Relaxed surfaces of Mn5Co6Si (Immm)

Miller indices refer to the conventional cell with roughly a = 4.0 Å, b = 5.7 Å, c = 12.1 Å. A slab's termination, or an adsorbate's site, needn't be the most stable one. Unless it was free, the lattice is the bulk crystal's, which may come from another functional.

A (100) slab with O added as an adsorbate (24 Co, 20 Mn, 1 O and 4 Si atoms, net moment 87.4 μB), relaxed in RPBE with the first 24 atoms held:
49
Lattice="5.7365 0 0 0 12.1571 0 0 0 20.35" pbc="T T F"
Mn 0 3.979 5.813
Mn 2.868 4.087 5.818
Mn 2.868 8.07 5.818
Mn 0 8.178 5.813
Mn 0 0 5.859
Si 2.868 0 6.006
Co 1.522 1.965 5.994
Co 4.214 1.965 5.994
Co 1.355 6.079 6.008
Co 4.381 6.079 6.008
Co 1.522 10.192 5.994
Co 4.214 10.192 5.994
Mn 0 2.021 7.892
Co 1.426 4.057 7.898
Co 4.31 4.057 7.898
Si 0 6.079 7.937
Mn 2.868 6.079 7.866
Co 1.426 8.101 7.898
Co 4.31 8.101 7.898
Mn 0 10.136 7.892
Co 1.443 0 7.974
Co 4.293 0 7.974
Mn 2.868 2.03 7.955
Mn 2.868 10.128 7.955
Si 2.866 0.006 9.917
Mn 0.005 4.051 9.892
Co 1.425 6.086 9.876
Co 4.311 6.076 9.872
Mn 5.731 8.114 9.893
Mn 5.733 0.003 9.973
Co 1.443 2.015 9.969
Co 4.295 2.027 9.954
Mn 2.867 4.06 9.954
Mn 2.871 8.105 9.954
Co 1.444 10.139 9.957
Co 4.292 10.136 9.978
Co 4.39 4.118 11.848
Si 5.72 6.088 11.837
Co 1.355 8.016 11.834
Co 4.386 8.091 11.847
Co 4.227 12.148 11.815
Co 1.504 0.026 11.871
Co 1.348 4.127 11.857
Mn 5.734 2.013 12.034
Mn 2.868 2.115 12.035
Mn 2.888 6.083 11.986
Mn 2.874 10.047 12.099
Mn 5.726 10.161 12.074
O 1.446 10.755 13.09

A (100) slab with O added as an adsorbate (24 Co, 20 Mn, 1 O and 4 Si atoms, net moment 87.2 μB), relaxed in RPBE with the first 24 atoms held:
49
Lattice="5.7365 0 0 0 12.1571 0 0 0 20.35" pbc="T T F"
Mn 0 3.979 5.813
Mn 2.868 4.087 5.818
Mn 2.868 8.07 5.818
Mn 0 8.178 5.813
Mn 0 0 5.859
Si 2.868 0 6.006
Co 1.522 1.965 5.994
Co 4.214 1.965 5.994
Co 1.355 6.079 6.008
Co 4.381 6.079 6.008
Co 1.522 10.192 5.994
Co 4.214 10.192 5.994
Mn 0 2.021 7.892
Co 1.426 4.057 7.898
Co 4.31 4.057 7.898
Si 0 6.079 7.937
Mn 2.868 6.079 7.866
Co 1.426 8.101 7.898
Co 4.31 8.101 7.898
Mn 0 10.136 7.892
Co 1.443 0 7.974
Co 4.293 0 7.974
Mn 2.868 2.03 7.955
Mn 2.868 10.128 7.955
Si 2.862 0.002 9.908
Mn 0 4.049 9.89
Co 1.424 6.08 9.876
Co 4.31 6.074 9.889
Mn 0 8.111 9.896
Co 4.296 10.142 9.95
Mn 0.006 0.001 9.975
Co 1.442 2.021 9.981
Co 4.293 2.019 9.954
Mn 2.868 4.055 9.952
Mn 2.868 8.105 9.955
Co 1.442 10.134 9.952
Co 1.512 0.055 11.819
Co 1.354 4.114 11.83
Si 5.728 6.09 11.831
Co 4.233 12.136 11.82
Co 4.386 4.124 11.886
Co 1.351 8.054 11.85
Co 4.381 8.053 11.851
Mn 2.871 6.09 11.984
Mn 2.863 10.078 12.036
Mn 0.003 10.172 12.034
Mn 0.005 1.989 12.081
Mn 2.856 2.101 12.09
O 4.322 2.664 13.106

A (100) slab (24 Co, 20 Mn and 4 Si atoms, net moment 88.7 μB), relaxed in RPBE with the first 24 atoms held:
48
Lattice="5.7365 0 0 0 12.1571 0 0 0 20.35" pbc="T T F"
Mn 0 3.979 5.813
Mn 2.868 4.087 5.818
Mn 2.868 8.07 5.818
Mn 0 8.178 5.813
Mn 0 0 5.859
Si 2.868 0 6.006
Co 1.522 1.965 5.994
Co 4.214 1.965 5.994
Co 1.355 6.079 6.008
Co 4.381 6.079 6.008
Co 1.522 10.192 5.994
Co 4.214 10.192 5.994
Mn 0 2.021 7.892
Co 1.426 4.057 7.898
Co 4.31 4.057 7.898
Si 0 6.079 7.937
Mn 2.868 6.079 7.866
Co 1.426 8.101 7.898
Co 4.31 8.101 7.898
Mn 0 10.136 7.892
Co 1.443 0 7.974
Co 4.293 0 7.974
Mn 2.868 2.03 7.955
Mn 2.868 10.128 7.955
Si 2.867 0 9.913
Mn 0 4.05 9.896
Co 1.426 6.08 9.877
Co 4.311 6.08 9.877
Mn 0 8.109 9.896
Mn 0 0.002 9.984
Co 1.443 2.023 9.953
Co 4.294 2.024 9.953
Mn 2.868 4.058 9.959
Mn 2.868 8.102 9.959
Co 1.441 10.136 9.954
Co 4.296 10.137 9.952
Co 1.515 0.003 11.84
Co 4.221 0.001 11.835
Si 0.002 6.082 11.844
Co 1.346 4.115 11.857
Co 4.392 4.116 11.856
Co 1.347 8.046 11.854
Co 4.391 8.047 11.856
Mn 0 1.994 12.032
Mn 2.868 2.102 12.039
Mn 2.867 6.08 11.993
Mn 2.871 10.062 12.037
Mn 5.734 10.168 12.033
